Relaxed point defects in Nb2V2C3 (C2/m)

Each is one defect in a periodic cell, named by the atoms that it adds and removes. Nearby atoms may have rearranged, and its site needn't be the most stable one. Unless it was free, the lattice is the bulk crystal's, which may come from another functional.

One interstitial C atom (C31Nb20V20), relaxed in r2SCAN with the lattice free:
71
Lattice="-3.7479 -7.7022 -5.0926 3.7478 -7.7022 5.0926 -10.3075 0 -0.122" pbc="T T T"
Nb -10.34 -7.715 -4.443
C -11.853 -9.251 -3.899
C -6.681 -7.705 -3.873
C -11.882 -6.164 -3.894
V -7.854 -9.225 -3.355
V -7.912 -6.164 -3.38
V -2.886 -7.597 -3.259
C -4.437 -6.164 -2.592
V -11.333 -12.33 -1.967
V -11.327 -9.225 -1.952
V -11.327 -3.102 -1.952
V -5.988 -7.597 -1.926
V -11.27 -6.164 -1.927
V -5.988 -4.73 -1.926
V -6.141 -10.787 -1.849
C -7.374 -12.323 -1.366
C -2.231 -10.784 -1.369
C -7.329 -9.251 -1.408
C -7.3 -6.164 -1.413
C -7.329 -3.077 -1.408
C -2.193 -7.705 -1.312
C -2.193 -4.622 -1.312
Nb -8.842 -7.715 -0.864
Nb -8.842 -4.612 -0.864
Nb -8.893 -13.866 -0.824
Nb -3.751 -12.327 -0.772
Nb -8.884 -10.797 -0.791
Nb -8.884 -1.531 -0.791
Nb -3.715 -9.259 -0.698
Nb -3.681 -6.164 -0.68
Nb -3.715 -3.069 -0.698
C -10.322 -12.324 -0.184
C -10.284 -9.238 -0.168
C -10.278 -6.164 -0.181
C -10.284 -3.089 -0.168
C -5.156 -13.866 -0.034
C -5.149 -10.791 -0.046
C -5.112 -7.706 -0.03
C -5.112 -4.622 -0.03
C -5.149 -1.536 -0.046
Nb -1.445 -13.866 0.588
Nb -6.592 -12.315 0.649
Nb -1.411 -10.771 0.606
Nb -6.549 -9.233 0.577
Nb -6.541 -6.164 0.61
Nb -6.549 -3.095 0.577
Nb -1.411 -1.556 0.606
Nb -1.374 -7.703 0.679
Nb -1.374 -4.625 0.679
C -2.933 -12.325 1.22
C -8.105 -10.779 1.193
C -8.059 -7.706 1.152
C -8.059 -4.621 1.152
C -2.894 -9.245 1.277
C -2.894 -3.082 1.277
C -2.846 -6.164 1.361
V -4.106 -10.805 1.737
V 1.026 -6.164 1.707
V 0.862 -12.432 1.834
V 1.015 -9.243 1.757
V -4.1 -7.699 1.753
V -4.1 -4.628 1.753
V 1.015 -3.085 1.757
V -7.586 -7.699 3.125
V -2.393 -9.243 3.244
V -2.404 -6.164 3.293
C 1.468 -6.164 3.64
C 1.516 -9.245 3.723
C -3.626 -7.706 3.727
Nb -0.003 -7.703 4.321
C -6.574 -7.706 4.909
